Relaxed structures: C2/m Ni3Sn4(100) on P63/mmc Ta2GaC(0001)

3 cells of Ni3Sn4(100) on 8 of Ta2GaC(0001), with [001] along [1-100]; the film is strained by +3.1% and +2.2% in the plane and −2.1% along its normal. The learned potential PET-MAD placed the film on the substrate, for up to three pairs of terminations. DFT then relaxed up to 6 Å on each side of the interface, with the rest of the substrate held and the rest of the film rigid, and the same atoms of each slab alone.

The interface (16 C, 16 Ga, 18 Ni, 24 Sn and 32 Ta atoms), relaxed in r2SCAN+rVV10:
106
Lattice="0 5.3634 0 -12.3863 0 0 0 0 38.4" pbc="T T F"
Ga -12.384 1.788 7.499
Ga -9.288 1.788 7.499
Ga -6.191 1.788 7.499
Ga -3.094 1.788 7.499
Ga -10.836 4.469 7.499
Ga -7.739 4.469 7.499
Ga -4.643 4.469 7.499
Ga -1.546 4.469 7.499
Ta -10.837 0.899 9.624
Ta -7.74 0.899 9.624
Ta -4.644 0.899 9.624
Ta -1.547 0.899 9.624
Ta -12.385 3.58 9.624
Ta -9.288 3.58 9.624
Ta -6.192 3.58 9.624
Ta -3.095 3.58 9.624
C -12.384 0.003 10.86
C -9.288 0.003 10.86
C -6.191 0.003 10.86
C -3.095 0.003 10.86
C -10.836 2.685 10.86
C -7.739 2.685 10.86
C -4.643 2.685 10.86
C -1.546 2.685 10.86
Ta -9.29 1.792 12.118
Ta -6.193 1.792 12.118
Ta -3.097 1.792 12.118
Ta 0 1.792 12.118
Ta -10.838 4.474 12.118
Ta -7.741 4.474 12.118
Ta -4.645 4.474 12.118
Ta -1.548 4.474 12.118
Ga -10.838 0.894 14.271
Ga -7.741 0.894 14.271
Ga -4.645 0.894 14.271
Ga -1.548 0.894 14.271
Ga -9.29 3.576 14.271
Ga -6.193 3.576 14.271
Ga -3.097 3.576 14.271
Ga 0 3.576 14.271
Ta -9.315 1.805 16.421
Ta -6.193 1.828 16.411
Ta -3.071 1.805 16.421
Ta -10.855 4.473 16.448
Ta -7.739 4.479 16.412
Ta -4.647 4.479 16.411
Ta -1.53 4.473 16.448
Ta 0 1.776 16.467
C -9.309 0.012 17.642
C -3.076 0.012 17.641
C -6.193 5.356 17.636
C 0.001 0.007 17.741
C -10.846 2.663 17.701
C -7.732 2.732 17.661
C -4.654 2.732 17.661
C -1.539 2.663 17.702
Ta -7.741 0.932 18.795
Ta -4.645 0.932 18.794
Ta 0 3.543 18.919
Ta -9.29 3.59 18.87
Ta -3.095 3.59 18.869
Ta -10.805 0.886 18.97
Ta -1.581 0.885 18.97
Ta -6.193 3.596 18.998
Ni -6.192 1.113 20.756
Ni -8.255 2.468 20.967
Ni -4.127 2.469 20.966
Sn -8.361 5.076 21.236
Sn -4.021 5.078 21.236
Sn -12.383 5.324 21.219
Sn -10.663 2.723 21.64
Sn -1.72 2.724 21.642
Sn -6.19 3.029 22.396
Ni -10.386 0.299 22.794
Ni -1.994 0.298 22.794
Ni -6.188 0.294 23.05
Ni -12.382 3.912 23.32
Ni -8.235 4.144 23.598
Ni -4.142 4.141 23.596
Sn -8.384 1.486 23.914
Sn -3.994 1.485 23.915
Sn -12.383 1.399 24.048
Sn -10.361 4.391 25.077
Sn -2.017 4.391 25.077
Sn -6.188 4.462 25.292
Ni -12.382 3.021 25.953
Ni -8.253 3.021 25.953
Ni -4.124 3.021 25.953
Sn -10.318 1.625 26.797
Sn -6.189 1.625 26.797
Sn -2.06 1.625 26.797
Sn -12.383 4.532 27.983
Sn -8.255 4.532 27.983
Sn -4.126 4.532 27.983
Ni -12.381 1.894 28.38
Ni -8.253 1.894 28.38
Ni -4.124 1.894 28.38
Ni -10.321 0.309 29.093
Ni -6.192 0.309 29.093
Ni -2.063 0.309 29.093
Sn -10.32 3.018 29.863
Sn -6.191 3.018 29.863
Sn -2.062 3.018 29.863
Sn -12.383 0.779 30.768
Sn -8.255 0.779 30.768
Sn -4.126 0.779 30.768

The strained slab of C2/m Ni3Sn4(100) alone (18 Ni and 24 Sn atoms), relaxed in r2SCAN+rVV10:
42
Lattice="0 5.3634 0 -12.3863 0 0 0 0 24" pbc="T T F"
Ni -6.385 1.198 6.905
Ni -1.99 1.277 6.884
Sn -12.268 0.113 7.392
Sn -4.152 0.187 7.416
Sn -8.329 5.024 7.36
Ni -8.354 2.272 7.901
Sn -10.619 3.108 8.305
Sn -2.056 3.239 8.35
Sn -6.03 3.177 8.385
Ni -10.272 0.502 9.052
Ni -6.167 0.414 9.2
Ni -2.08 0.418 9.188
Ni -4.107 4.228 9.769
Ni -0.002 4.279 9.8
Ni -8.252 4.242 9.855
Sn -8.23 1.563 10.324
Sn -4.1 1.605 10.302
Sn -0.041 1.596 10.293
Sn -10.316 4.556 11.397
Sn -6.182 4.553 11.464
Sn -2.064 4.558 11.471
Ni -12.379 3.153 12.276
Ni -8.25 3.153 12.276
Ni -4.121 3.153 12.276
Sn -10.315 1.756 13.12
Sn -6.186 1.756 13.12
Sn -2.057 1.756 13.12
Sn -12.38 4.663 14.307
Sn -8.252 4.663 14.307
Sn -4.123 4.663 14.307
Ni -12.379 2.026 14.703
Ni -8.25 2.026 14.703
Ni -4.121 2.026 14.703
Ni -10.318 0.44 15.416
Ni -6.189 0.44 15.416
Ni -2.06 0.44 15.416
Sn -10.317 3.149 16.186
Sn -6.188 3.149 16.186
Sn -2.059 3.149 16.186
Sn -12.381 0.911 17.091
Sn -8.252 0.911 17.091
Sn -4.123 0.911 17.091

The interface (16 C, 16 Ga, 18 Ni, 24 Sn and 32 Ta atoms), relaxed in r2SCAN+rVV10:
106
Lattice="0 5.3634 0 -12.3863 0 0 0 0 38.4" pbc="T T F"
Ga -12.384 1.788 7.487
Ga -9.288 1.788 7.487
Ga -6.191 1.788 7.487
Ga -3.094 1.788 7.487
Ga -10.836 4.469 7.487
Ga -7.739 4.469 7.487
Ga -4.643 4.469 7.487
Ga -1.546 4.469 7.487
Ta -10.837 0.899 9.613
Ta -7.74 0.899 9.613
Ta -4.644 0.899 9.613
Ta -1.547 0.899 9.613
Ta -12.385 3.58 9.613
Ta -9.288 3.58 9.613
Ta -6.192 3.58 9.613
Ta -3.095 3.58 9.613
C -12.384 0.003 10.848
C -9.288 0.003 10.848
C -6.191 0.003 10.848
C -3.095 0.003 10.848
C -10.836 2.685 10.848
C -7.739 2.685 10.848
C -4.643 2.685 10.848
C -1.546 2.685 10.848
Ta -9.29 1.792 12.106
Ta -6.193 1.792 12.106
Ta -3.097 1.792 12.106
Ta 0 1.792 12.106
Ta -10.838 4.474 12.106
Ta -7.741 4.474 12.106
Ta -4.645 4.474 12.106
Ta -1.548 4.474 12.106
Ga -10.838 0.894 14.259
Ga -7.741 0.894 14.259
Ga -4.645 0.894 14.259
Ga -1.548 0.894 14.259
Ga -9.29 3.576 14.259
Ga -6.193 3.576 14.259
Ga -3.097 3.576 14.259
Ga 0 3.576 14.259
Ta -12.374 1.768 16.41
Ta -9.302 1.768 16.411
Ta -6.187 1.802 16.417
Ta -3.104 1.802 16.417
Ta -10.838 4.497 16.407
Ta -7.717 4.469 16.414
Ta -1.573 4.469 16.414
Ta -4.645 4.47 16.458
C -10.838 2.635 17.617
C -7.731 2.697 17.627
C -1.559 2.698 17.627
C -12.383 0.011 17.667
C -9.294 0.011 17.667
C -4.645 2.739 17.686
C -6.185 5.34 17.692
C -3.105 5.34 17.692
Ta -7.743 0.931 18.826
Ta -1.547 0.932 18.825
Ta -4.645 0.958 18.826
Ta -12.361 3.529 18.783
Ta -9.316 3.529 18.783
Ta -6.229 3.536 18.994
Ta -3.061 3.536 18.995
Ta -10.838 0.907 19.058
Ni -8.7 2.102 21.043
Ni -0.595 2.102 21.042
Ni -10.84 3.533 20.955
Sn -8.62 4.84 21.094
Sn -4.648 4.764 21.106
Sn -0.677 4.839 21.093
Ni -4.649 2.146 21.159
Ni -6.685 3.708 22.238
Ni -2.611 3.708 22.238
Sn -10.841 1.212 22.39
Sn -6.668 1.177 22.53
Sn -2.628 1.178 22.529
Sn -8.809 3.413 23.758
Sn -0.488 3.413 23.758
Sn -4.648 3.419 23.861
Ni -10.841 4.9 24.47
Ni -6.709 4.906 24.549
Ni -2.587 4.906 24.549
Sn -8.787 0.923 25.343
Sn -0.509 0.923 25.343
Sn -4.648 0.933 25.384
Sn -10.843 3.321 26.52
Sn -6.714 3.321 26.52
Sn -2.585 3.321 26.52
Ni -10.84 0.659 27.023
Ni -6.712 0.659 27.023
Ni -2.583 0.659 27.023
Ni -8.778 2.175 27.746
Ni -4.649 2.175 27.746
Ni -0.52 2.175 27.746
Sn -8.776 4.897 28.268
Sn -4.647 4.897 28.268
Sn -0.519 4.897 28.268
Sn -10.839 1.781 29.498
Sn -6.71 1.781 29.498
Sn -2.582 1.781 29.498
Ni -8.777 3.28 30.099
Ni -4.648 3.28 30.099
Ni -0.519 3.28 30.099
Sn -10.841 4.496 30.951
Sn -6.712 4.496 30.951
Sn -2.583 4.496 30.951

The strained slab of C2/m Ni3Sn4(100) alone (18 Ni and 24 Sn atoms), relaxed in r2SCAN+rVV10:
42
Lattice="0 5.3634 0 -12.3863 0 0 0 0 24" pbc="T T F"
Sn -8.777 4.7 7.001
Sn -4.648 4.7 7.001
Sn -0.52 4.7 7.001
Ni -8.777 2.179 7.717
Ni -4.648 2.179 7.717
Ni -0.52 2.179 7.717
Ni -10.842 3.704 8.31
Ni -6.713 3.704 8.31
Ni -2.584 3.704 8.31
Sn -10.841 1.012 8.546
Sn -6.713 1.012 8.545
Sn -2.584 1.012 8.545
Sn -8.777 3.468 9.939
Sn -4.649 3.468 9.939
Sn -0.52 3.468 9.939
Ni -10.842 4.898 10.664
Ni -6.713 4.898 10.664
Ni -2.584 4.898 10.664
Sn -8.778 0.952 11.461
Sn -4.649 0.952 11.461
Sn -0.52 0.952 11.461
Sn -10.844 3.307 12.644
Sn -6.715 3.307 12.644
Sn -2.587 3.307 12.644
Ni -10.842 0.645 13.147
Ni -6.713 0.645 13.147
Ni -2.584 0.645 13.147
Ni -8.779 2.162 13.87
Ni -4.65 2.162 13.87
Ni -0.521 2.162 13.87
Sn -8.777 4.883 14.392
Sn -4.649 4.883 14.392
Sn -0.52 4.883 14.392
Sn -10.841 1.767 15.622
Sn -6.712 1.767 15.622
Sn -2.583 1.767 15.622
Ni -8.778 3.266 16.223
Ni -4.649 3.266 16.223
Ni -0.52 3.266 16.223
Sn -10.842 4.482 17.075
Sn -6.713 4.482 17.075
Sn -2.584 4.482 17.075

The interface (16 C, 16 Ga, 18 Ni, 24 Sn and 32 Ta atoms), relaxed in r2SCAN+rVV10:
106
Lattice="0 5.3634 0 -12.3863 0 0 0 0 38.4" pbc="T T F"
Ga -12.384 1.788 7.532
Ga -9.288 1.788 7.532
Ga -6.191 1.788 7.532
Ga -3.094 1.788 7.532
Ga -10.836 4.469 7.532
Ga -7.739 4.469 7.532
Ga -4.643 4.469 7.532
Ga -1.546 4.469 7.532
Ta -10.837 0.899 9.658
Ta -7.74 0.899 9.658
Ta -4.644 0.899 9.658
Ta -1.547 0.899 9.658
Ta -12.385 3.58 9.658
Ta -9.288 3.58 9.658
Ta -6.192 3.58 9.658
Ta -3.095 3.58 9.658
C -12.384 0.003 10.894
C -9.288 0.003 10.894
C -6.191 0.003 10.894
C -3.095 0.003 10.894
C -10.836 2.685 10.894
C -7.739 2.685 10.894
C -4.643 2.685 10.894
C -1.546 2.685 10.894
Ta -9.29 1.792 12.151
Ta -6.193 1.792 12.151
Ta -3.097 1.792 12.151
Ta 0 1.792 12.151
Ta -10.838 4.474 12.151
Ta -7.741 4.474 12.151
Ta -4.645 4.474 12.151
Ta -1.548 4.474 12.151
Ga -10.838 0.894 14.304
Ga -7.741 0.894 14.304
Ga -4.645 0.894 14.304
Ga -1.548 0.894 14.304
Ga -9.29 3.576 14.304
Ga -6.193 3.576 14.304
Ga -3.097 3.576 14.304
Ga 0 3.576 14.304
Ta -7.746 4.478 16.444
Ta -12.38 1.785 16.465
Ta -9.294 1.795 16.454
Ta -6.193 1.791 16.451
Ta -3.098 1.785 16.486
Ta -1.554 4.447 16.466
Ta -10.838 4.48 16.455
Ta -4.639 4.452 16.468
C -9.293 0.021 17.694
C -10.843 2.681 17.691
C -7.737 2.691 17.675
C -4.638 2.684 17.738
C -1.561 2.678 17.733
C -3.106 5.322 17.707
C -12.358 5.363 17.7
C -6.213 5.361 17.679
Ta -7.767 0.923 18.92
Ta -4.686 0.866 18.877
Ta -1.529 0.856 18.868
Ta -9.288 3.579 18.88
Ta -6.198 3.587 18.908
Ta -0.011 3.574 18.903
Ta -10.809 0.913 18.964
Ta -3.1 3.602 19.031
Ni -8.873 2.096 20.997
Sn -3.094 0.546 21.165
Ni -5.152 4.435 21.212
Ni -1.094 4.351 21.22
Sn -0.049 1.87 21.266
Sn -6.192 1.97 21.32
Sn -10.845 4.42 21.295
Sn -7.786 4.561 21.295
Sn -3.11 3.088 22.353
Ni -9.29 3.78 23.232
Sn -9.298 1.091 23.357
Sn -5.226 0.394 23.586
Sn -0.981 0.375 23.59
Ni -0.932 3.06 23.742
Ni -5.229 3.082 23.793
Ni -3.093 1.588 24.698
Ni -11.358 1.69 24.844
Ni -7.217 1.705 24.859
Sn -11.168 4.303 24.993
Sn -7.409 4.316 24.988
Sn -3.105 4.184 25.258
Sn -9.285 1.912 26.371
Sn -5.156 1.912 26.371
Sn -1.027 1.912 26.371
Ni -11.349 0.493 27.149
Ni -7.22 0.493 27.149
Ni -3.092 0.493 27.149
Sn -9.287 4.448 27.914
Sn -5.158 4.448 27.914
Sn -1.029 4.448 27.914
Sn -11.35 1.941 29.29
Sn -7.221 1.941 29.29
Sn -3.092 1.941 29.29
Ni -11.352 4.656 29.528
Ni -7.223 4.656 29.528
Ni -3.095 4.656 29.528
Ni -9.287 3.122 30.117
Ni -5.159 3.122 30.117
Ni -1.03 3.122 30.117
Sn -9.288 0.285 30.911
Sn -5.16 0.285 30.911
Sn -1.031 0.285 30.911

The strained slab of C2/m Ni3Sn4(100) alone (18 Ni and 24 Sn atoms), relaxed in r2SCAN+rVV10:
42
Lattice="0 5.3634 0 -12.3863 0 0 0 0 24" pbc="T T F"
Sn -11.363 0.076 6.971
Sn -7.234 0.076 6.972
Sn -3.105 0.076 6.971
Ni -9.298 4.199 7.786
Ni -5.169 4.199 7.786
Ni -1.041 4.199 7.786
Sn -11.363 2.665 8.381
Sn -7.234 2.665 8.381
Sn -3.105 2.665 8.381
Sn -9.298 0.439 9.638
Sn -5.169 0.439 9.638
Sn -1.04 0.439 9.638
Ni -9.298 3.063 10.074
Ni -5.169 3.063 10.074
Ni -1.04 3.063 10.074
Ni -11.362 1.573 10.878
Ni -7.233 1.573 10.878
Ni -3.105 1.573 10.878
Sn -11.362 4.204 11.336
Sn -7.234 4.204 11.336
Sn -3.105 4.204 11.336
Sn -9.297 1.866 12.537
Sn -5.168 1.866 12.537
Sn -1.04 1.866 12.537
Ni -11.362 0.447 13.316
Ni -7.233 0.447 13.316
Ni -3.104 0.447 13.316
Sn -9.299 4.402 14.081
Sn -5.171 4.402 14.081
Sn -1.042 4.402 14.081
Sn -11.362 1.895 15.456
Sn -7.234 1.895 15.456
Sn -3.105 1.895 15.456
Ni -11.365 4.61 15.695
Ni -7.236 4.61 15.695
Ni -3.107 4.61 15.695
Ni -9.3 3.076 16.283
Ni -5.171 3.076 16.283
Ni -1.042 3.076 16.283
Sn -9.301 0.239 17.078
Sn -5.172 0.239 17.078
Sn -1.043 0.239 17.078
